Relaxed structures from a DFT study of MoF adsorbed on Mo(321) precovered with 5.4 F per nm²

They can include metastable forms and reference structures, such as a clean host or a free molecule. Learned potentials proposed many of the starting structures, and made any amorphous part.

A slab (F7Mo67), relaxed in rev-vdW-DF2 with the first 30 atoms held:
74
Lattice="9.9571 0 0 -1.9914 11.1768 0 0 0 25" pbc="T T F"
Mo 0 0 6
Mo 7.966 1.863 6
Mo 5.974 3.726 6
Mo 3.983 5.588 6
Mo 1.991 7.451 6
Mo 0 9.314 6
Mo 2.987 0.532 6.841
Mo 0.996 2.395 6.841
Mo 8.961 4.258 6.841
Mo 6.97 6.121 6.841
Mo 4.978 7.983 6.841
Mo 2.987 9.846 6.841
Mo 5.974 1.065 7.683
Mo 3.983 2.927 7.683
Mo 1.991 4.79 7.683
Mo 0 6.653 7.683
Mo 7.966 8.516 7.683
Mo 5.974 10.379 7.683
Mo 8.961 1.597 8.525
Mo 6.97 3.46 8.525
Mo 4.978 5.322 8.525
Mo 2.987 7.185 8.525
Mo 0.996 9.048 8.525
Mo -0.996 10.911 8.525
Mo 3.983 0.266 9.366
Mo 1.991 2.129 9.366
Mo 0 3.992 9.366
Mo 7.966 5.854 9.366
Mo 5.974 7.717 9.366
Mo 3.983 9.58 9.366
Mo 6.995 0.808 10.21
Mo 4.975 2.663 10.177
Mo 2.995 4.53 10.23
Mo 1.008 6.4 10.213
Mo -0.979 8.261 10.229
Mo 6.988 10.119 10.229
Mo 8.004 3.184 11.04
Mo 0.049 1.318 11.071
Mo 6.002 5.04 11.057
Mo 4.024 6.905 11.059
Mo 2.025 8.761 11.087
Mo 0.049 10.618 11.086
Mo 3 1.885 11.87
Mo 1.006 3.744 11.857
Mo -0.989 5.612 11.875
Mo 6.963 7.464 11.877
Mo 4.98 9.331 11.882
Mo 3.001 11.168 11.902
Mo 5.955 2.39 12.706
Mo 7.97 0.486 12.81
Mo 3.947 4.237 12.768
Mo 1.958 6.05 12.755
Mo -0.061 7.904 12.776
Mo 7.931 9.797 12.765
Mo 1.026 1.089 13.456
Mo 8.976 2.982 13.496
Mo 6.976 4.843 13.515
Mo 4.964 6.726 13.456
Mo 2.985 8.486 13.46
Mo 1.024 10.52 13.54
Mo 3.923 1.558 14.361
Mo 1.98 3.435 14.361
Mo 0.022 5.301 14.38
Mo 7.932 7.12 14.394
Mo 5.942 9.006 14.388
Mo 4.081 10.972 14.371
F 1.16 8.784 14.727
Mo 6.931 2.426 14.871
F 3.077 2.597 15.931
F 1.205 4.56 15.914
F -0.807 6.422 15.919
F 7.075 8.207 15.933
F 5.408 1.092 15.963
F 5.022 9.997 15.959

A slab (F7Mo67), relaxed in rev-vdW-DF2 with the first 30 atoms held:
74
Lattice="9.9571 0 0 -1.9914 11.1768 0 0 0 25" pbc="T T F"
Mo 0 0 6
Mo 7.966 1.863 6
Mo 5.974 3.726 6
Mo 3.983 5.588 6
Mo 1.991 7.451 6
Mo 0 9.314 6
Mo 2.987 0.532 6.841
Mo 0.996 2.395 6.841
Mo 8.961 4.258 6.841
Mo 6.97 6.121 6.841
Mo 4.978 7.983 6.841
Mo 2.987 9.846 6.841
Mo 5.974 1.065 7.683
Mo 3.983 2.927 7.683
Mo 1.991 4.79 7.683
Mo 0 6.653 7.683
Mo 7.966 8.516 7.683
Mo 5.974 10.379 7.683
Mo 8.961 1.597 8.525
Mo 6.97 3.46 8.525
Mo 4.978 5.322 8.525
Mo 2.987 7.185 8.525
Mo 0.996 9.048 8.525
Mo -0.996 10.911 8.525
Mo 3.983 0.266 9.366
Mo 1.991 2.129 9.366
Mo 0 3.992 9.366
Mo 7.966 5.854 9.366
Mo 5.974 7.717 9.366
Mo 3.983 9.58 9.366
Mo 6.976 0.798 10.228
Mo 4.994 2.675 10.215
Mo 3.003 4.537 10.229
Mo 1.013 6.394 10.222
Mo -0.969 8.252 10.211
Mo 6.98 10.109 10.193
Mo 0.039 1.325 11.048
Mo 8.01 3.179 11.04
Mo 6.007 5.039 11.084
Mo 4.024 6.907 11.073
Mo 2.038 8.768 11.08
Mo 0.041 10.628 11.052
Mo 4.986 0.021 11.869
Mo 2.989 1.872 11.879
Mo 0.99 3.738 11.867
Mo 8.95 5.613 11.916
Mo 6.997 7.458 11.913
Mo 4.978 9.322 11.9
Mo 7.918 0.535 12.739
Mo 3.926 4.205 12.746
Mo 7.927 9.876 12.681
Mo 5.944 2.395 12.763
Mo 1.978 6.06 12.785
Mo 0.031 7.951 12.805
Mo 8.976 2.991 13.44
Mo 6.963 4.742 13.449
Mo 1.004 1.107 13.48
Mo 4.989 6.741 13.52
Mo 3.027 8.546 13.468
Mo 0.986 10.405 13.501
Mo 6.009 9.123 14.287
Mo 4.005 1.571 14.375
Mo 1.975 3.405 14.384
Mo 0.03 5.258 14.375
Mo 8.09 7.378 14.405
Mo 3.967 10.917 14.359
Mo -1.017 9.652 15.017
F 6.264 5.847 15.112
F 5.178 0.825 15.922
F 3.162 2.667 15.913
F 1.129 4.466 15.948
F -0.956 6.259 15.913
F 5.246 10.171 15.872
F -1.025 10.173 16.823

A slab (F7Mo67), relaxed in rev-vdW-DF2 with the first 30 atoms held:
74
Lattice="9.9571 0 0 -1.9914 11.1768 0 0 0 25" pbc="T T F"
Mo 0 0 6
Mo 7.966 1.863 6
Mo 5.974 3.726 6
Mo 3.983 5.588 6
Mo 1.991 7.451 6
Mo 0 9.314 6
Mo 2.987 0.532 6.841
Mo 0.996 2.395 6.841
Mo 8.961 4.258 6.841
Mo 6.97 6.121 6.841
Mo 4.978 7.983 6.841
Mo 2.987 9.846 6.841
Mo 5.974 1.065 7.683
Mo 3.983 2.927 7.683
Mo 1.991 4.79 7.683
Mo 0 6.653 7.683
Mo 7.966 8.516 7.683
Mo 5.974 10.379 7.683
Mo 8.961 1.597 8.525
Mo 6.97 3.46 8.525
Mo 4.978 5.322 8.525
Mo 2.987 7.185 8.525
Mo 0.996 9.048 8.525
Mo -0.996 10.911 8.525
Mo 3.983 0.266 9.366
Mo 1.991 2.129 9.366
Mo 0 3.992 9.366
Mo 7.966 5.854 9.366
Mo 5.974 7.717 9.366
Mo 3.983 9.58 9.366
Mo 6.986 0.812 10.214
Mo 4.994 2.673 10.228
Mo 3.005 4.529 10.218
Mo 1.024 6.392 10.214
Mo -0.993 8.244 10.172
Mo 6.98 10.113 10.231
Mo 0.049 1.316 11.046
Mo 2.031 8.782 11.05
Mo 7.999 3.172 11.081
Mo 6.013 5.044 11.071
Mo 4.033 6.906 11.077
Mo 0.039 10.631 11.05
Mo 4.974 0.01 11.89
Mo 2.985 1.871 11.874
Mo 0.986 3.751 11.914
Mo -0.97 5.583 11.907
Mo 6.983 7.459 11.895
Mo 4.994 9.336 11.866
Mo 5.922 2.344 12.741
Mo -0.015 8.003 12.677
Mo 7.926 9.847 12.733
Mo 7.937 0.531 12.763
Mo 3.97 4.207 12.784
Mo 2.024 6.071 12.805
Mo 1.005 1.141 13.446
Mo 8.951 2.879 13.453
Mo 6.991 4.884 13.526
Mo 5.026 6.681 13.47
Mo 3.007 8.543 13.481
Mo 0.996 10.472 13.558
Mo 7.999 7.234 14.293
Mo 3.993 1.582 14.396
Mo 2.025 3.403 14.378
Mo 0.12 5.514 14.402
Mo 5.962 9.047 14.354
Mo 4.018 10.889 14.374
Mo 0.938 7.929 14.894
F 8.198 3.932 15.124
F 0.586 9.766 15.693
F 5.171 0.816 15.916
F 1.013 4.404 15.913
F 7.234 8.29 15.875
F 5.179 10.123 15.927
F 3.135 2.638 15.959

A slab (F7Mo67), relaxed in rev-vdW-DF2 with the first 30 atoms held:
74
Lattice="9.9571 0 0 -1.9914 11.1768 0 0 0 25" pbc="T T F"
Mo 0 0 6
Mo 7.966 1.863 6
Mo 5.974 3.726 6
Mo 3.983 5.588 6
Mo 1.991 7.451 6
Mo 0 9.314 6
Mo 2.987 0.532 6.841
Mo 0.996 2.395 6.841
Mo 8.961 4.258 6.841
Mo 6.97 6.121 6.841
Mo 4.978 7.983 6.841
Mo 2.987 9.846 6.841
Mo 5.974 1.065 7.683
Mo 3.983 2.927 7.683
Mo 1.991 4.79 7.683
Mo 0 6.653 7.683
Mo 7.966 8.516 7.683
Mo 5.974 10.379 7.683
Mo 8.961 1.597 8.525
Mo 6.97 3.46 8.525
Mo 4.978 5.322 8.525
Mo 2.987 7.185 8.525
Mo 0.996 9.048 8.525
Mo -0.996 10.911 8.525
Mo 3.983 0.266 9.366
Mo 1.991 2.129 9.366
Mo 0 3.992 9.366
Mo 7.966 5.854 9.366
Mo 5.974 7.717 9.366
Mo 3.983 9.58 9.366
Mo 6.986 0.806 10.211
Mo 4.978 2.665 10.175
Mo 2.991 4.533 10.233
Mo 1.012 6.398 10.222
Mo -0.981 8.262 10.23
Mo 6.994 10.121 10.219
Mo 8.005 3.189 11.044
Mo 0.042 1.318 11.071
Mo 6 5.045 11.058
Mo 4.025 6.9 11.085
Mo 2.031 8.756 11.082
Mo 0.043 10.621 11.067
Mo 4.989 0.011 11.864
Mo 2.992 1.868 11.88
Mo 1.009 3.755 11.862
Mo -0.988 5.605 11.877
Mo 6.969 7.467 11.877
Mo 4.98 9.319 11.892
Mo 5.958 2.388 12.719
Mo 7.966 0.48 12.789
Mo 3.941 4.196 12.754
Mo 1.93 6.07 12.788
Mo -0.039 7.939 12.758
Mo 7.94 9.797 12.778
Mo 1.017 1.105 13.445
Mo 8.97 2.975 13.504
Mo 6.955 4.853 13.514
Mo 4.996 6.662 13.48
Mo 2.989 8.639 13.492
Mo 1.026 10.43 13.477
Mo 3.936 1.564 14.359
Mo 1.987 3.43 14.365
Mo -0.008 5.285 14.387
Mo 7.95 7.143 14.383
Mo 5.995 9.037 14.379
Mo 4.043 10.927 14.37
F 3.117 6.92 14.713
Mo 6.952 2.394 14.88
F 3.114 2.622 15.928
F 1.217 4.577 15.905
F -0.833 6.398 15.927
F 7.093 8.21 15.935
F 5.117 10.066 15.947
F 5.367 1.02 15.961

A slab (F6Mo66), relaxed in rev-vdW-DF2 with the first 30 atoms held:
72
Lattice="9.9571 0 0 -1.9914 11.1768 0 0 0 25" pbc="T T F"
Mo 0 0 6
Mo 7.966 1.863 6
Mo 5.974 3.726 6
Mo 3.983 5.588 6
Mo 1.991 7.451 6
Mo 0 9.314 6
Mo 2.987 0.532 6.841
Mo 0.996 2.395 6.841
Mo 8.961 4.258 6.841
Mo 6.97 6.121 6.841
Mo 4.978 7.983 6.841
Mo 2.987 9.846 6.841
Mo 5.974 1.065 7.683
Mo 3.983 2.927 7.683
Mo 1.991 4.79 7.683
Mo 0 6.653 7.683
Mo 7.966 8.516 7.683
Mo 5.974 10.379 7.683
Mo 8.961 1.597 8.525
Mo 6.97 3.46 8.525
Mo 4.978 5.322 8.525
Mo 2.987 7.185 8.525
Mo 0.996 9.048 8.525
Mo -0.996 10.911 8.525
Mo 3.983 0.266 9.366
Mo 1.991 2.129 9.366
Mo 0 3.992 9.366
Mo 7.966 5.854 9.366
Mo 5.974 7.717 9.366
Mo 3.983 9.58 9.366
Mo 6.99 0.803 10.22
Mo 4.994 2.668 10.222
Mo 3.006 4.528 10.225
Mo 1.015 6.395 10.226
Mo -0.965 8.265 10.207
Mo 6.988 10.123 10.214
Mo 0.042 1.317 11.067
Mo 8.005 3.179 11.062
Mo 6.009 5.028 11.079
Mo 4.028 6.889 11.082
Mo 2.042 8.76 11.069
Mo 0.038 10.625 11.06
Mo 4.977 0.005 11.884
Mo 2.987 1.887 11.882
Mo 0.996 3.745 11.875
Mo 8.956 5.614 11.875
Mo 6.978 7.447 11.858
Mo 5.001 9.326 11.892
Mo 7.964 9.8 12.745
Mo 7.954 0.503 12.76
Mo 5.953 2.301 12.761
Mo 3.925 4.183 12.788
Mo 1.951 6.074 12.763
Mo -0.017 7.952 12.767
Mo 1.004 1.133 13.45
Mo 8.948 3.006 13.446
Mo 0.999 10.447 13.441
Mo 6.982 4.769 13.454
Mo 5.002 6.772 13.498
Mo 2.982 8.555 13.453
Mo 8.001 7.225 14.314
Mo 6.006 8.992 14.274
Mo 4.004 1.552 14.384
Mo 1.956 3.417 14.387
Mo -0.013 5.302 14.369
Mo 3.973 10.883 14.359
F 5.118 5.03 14.694
F 5.148 0.758 15.938
F 3.164 2.68 15.907
F 1.123 4.532 15.925
F -0.926 6.442 15.911
F 5.215 10.025 15.863
